Relaxed crystal structures

MnTaTe4 (P-3m1), relaxed in r2SCAN+rVV10:
{"group": "P-3m1", "cell": {"a": 3.751, "c": 13.455}, "sites": [["Mn", "1a", 0, 0, 0], ["Ta", "1b", 0, 0, 0.5], ["Te", "2d", "1/3", "2/3", 0.1187], ["Te", "2d", "1/3", "2/3", 0.6319]]}

MnNiSb2 (P-3m1), relaxed in r2SCAN+rVV10:
{"group": "P-3m1", "cell": {"a": 4.029, "c": 5.398}, "sites": [["Mn", "1a", 0, 0, 0], ["Ni", "1b", 0, 0, 0.5], ["Sb", "2d", "1/3", "2/3", 0.2763]]}

Mn2BiSb (P-3m1), relaxed in r2SCAN+rVV10:
{"group": "P-3m1", "cell": {"a": 4.195, "c": 11.743}, "sites": [["Mn", "1a", 0, 0, 0], ["Mn", "1b", 0, 0, 0.5], ["Mn", "2c", 0, 0, 0.2411], ["Sb", "2d", "1/3", "2/3", 0.1215], ["Bi", "2d", "1/3", "2/3", 0.6284]]}

Mn7Bi8 (P-3m1), relaxed in r2SCAN+rVV10:
{"group": "P-3m1", "cell": {"a": 8.396, "c": 6.021}, "sites": [["Mn", "1b", 0, 0, 0.5], ["Mn", "3e", 0.5, 0, 0], ["Mn", "3f", 0.5, 0, 0.5], ["Bi", "2d", "1/3", "2/3", 0.7432], ["Bi", "6i", 0.1636, 0.8364, 0.2456]]}

Mn7Sb8 (P-3m1), relaxed in r2SCAN+rVV10:
{"group": "P-3m1", "cell": {"a": 8.098, "c": 5.794}, "sites": [["Mn", "1b", 0, 0, 0.5], ["Mn", "3e", 0.5, 0, 0], ["Mn", "3f", 0.5, 0, 0.5], ["Sb", "2d", "1/3", "2/3", 0.743], ["Sb", "6i", 0.164, 0.836, 0.2463]]}

MnFe3Ge2 (P-3m1), relaxed in r2SCAN+rVV10:
{"group": "P-3m1", "cell": {"a": 4.091, "c": 5.071}, "sites": [["Mn", "1a", 0, 0, 0], ["Fe", "1b", 0, 0, 0.5], ["Fe", "2d", "1/3", "2/3", 0.7862], ["Ge", "2d", "1/3", "2/3", 0.2761]]}

VMnSb2 (P-3m1), relaxed in r2SCAN+rVV10:
{"group": "P-3m1", "cell": {"a": 4.163, "c": 5.571}, "sites": [["Mn", "1a", 0, 0, 0], ["V", "1b", 0, 0, 0.5], ["Sb", "2d", "1/3", "2/3", 0.2487]]}

NbMnSb2 (P-3m1), relaxed in r2SCAN+rVV10:
{"group": "P-3m1", "cell": {"a": 3.97, "c": 6.281}, "sites": [["Mn", "1a", 0, 0, 0], ["Nb", "1b", 0, 0, 0.5], ["Sb", "2d", "1/3", "2/3", 0.2367]]}

VMnAs2 (P-3m1), relaxed in r2SCAN+rVV10:
{"group": "P-3m1", "cell": {"a": 3.556, "c": 5.985}, "sites": [["Mn", "1a", 0, 0, 0], ["V", "1b", 0, 0, 0.5], ["As", "2d", "1/3", "2/3", 0.2485]]}

HfMnSb2 (P-3m1), relaxed in r2SCAN+rVV10:
{"group": "P-3m1", "cell": {"a": 4.05, "c": 6.485}, "sites": [["Mn", "1a", 0, 0, 0], ["Hf", "1b", 0, 0, 0.5], ["Sb", "2d", "1/3", "2/3", 0.2349]]}

Mn7Ni2Bi8 (P-3m1), relaxed in r2SCAN+rVV10:
{"group": "P-3m1", "cell": {"a": 8.426, "c": 6.162}, "sites": [["Mn", "1b", 0, 0, 0.5], ["Mn", "3e", 0.5, 0, 0], ["Mn", "3f", 0.5, 0, 0.5], ["Ni", "2d", "1/3", "2/3", 0.3368], ["Bi", "2d", "1/3", "2/3", 0.7566], ["Bi", "6i", 0.1582, 0.8418, 0.2333]]}

Mn7Cu2Bi8 (P-3m1), relaxed in r2SCAN+rVV10:
{"group": "P-3m1", "cell": {"a": 8.509, "c": 6.192}, "sites": [["Mn", "1b", 0, 0, 0.5], ["Mn", "3e", 0.5, 0, 0], ["Mn", "3f", 0.5, 0, 0.5], ["Cu", "2d", "1/3", "2/3", 0.3316], ["Bi", "2d", "1/3", "2/3", 0.7663], ["Bi", "6i", 0.1559, 0.8441, 0.2314]]}

Li2Mn7Bi8 (P-3m1), relaxed in r2SCAN+rVV10:
{"group": "P-3m1", "cell": {"a": 8.665, "c": 5.959}, "sites": [["Mn", "1b", 0, 0, 0.5], ["Mn", "3e", 0.5, 0, 0], ["Mn", "3f", 0.5, 0, 0.5], ["Li", "2d", "1/3", "2/3", 0.2586], ["Bi", "2d", "1/3", "2/3", 0.7493], ["Bi", "6i", 0.1552, 0.8448, 0.238]]}

Mn4CuBi4 (P-3m1), relaxed in r2SCAN+rVV10:
{"group": "P-3m1", "cell": {"a": 8.712, "c": 6.137}, "sites": [["Mn", "1a", 0, 0, 0], ["Mn", "1b", 0, 0, 0.5], ["Mn", "3e", 0.5, 0, 0], ["Mn", "3f", 0.5, 0, 0.5], ["Cu", "2d", "1/3", "2/3", 0.3311], ["Bi", "2d", "1/3", "2/3", 0.7703], ["Bi", "6i", 0.16, 0.84, 0.2472]]}

Mn7Cu2Bi6Sb2 (P-3m1), relaxed in r2SCAN+rVV10:
{"group": "P-3m1", "cell": {"a": 8.453, "c": 6.131}, "sites": [["Mn", "1b", 0, 0, 0.5], ["Mn", "3e", 0.5, 0, 0], ["Mn", "3f", 0.5, 0, 0.5], ["Cu", "2d", "1/3", "2/3", 0.3465], ["Sb", "2d", "1/3", "2/3", 0.7693], ["Bi", "6i", 0.1557, 0.8443, 0.2311]]}

Mn3ZnBi4 (P63/mmc), relaxed in r2SCAN+rVV10:
{"group": "P6_3/mmc", "cell": {"a": 8.487, "c": 6.011}, "sites": [["Mn", "6g", 0.5, 0, 0], ["Zn", "2c", "1/3", "2/3", 0.25], ["Bi", "2d", "1/3", "2/3", 0.75], ["Bi", "6h", 0.147, 0.294, 0.25]]}
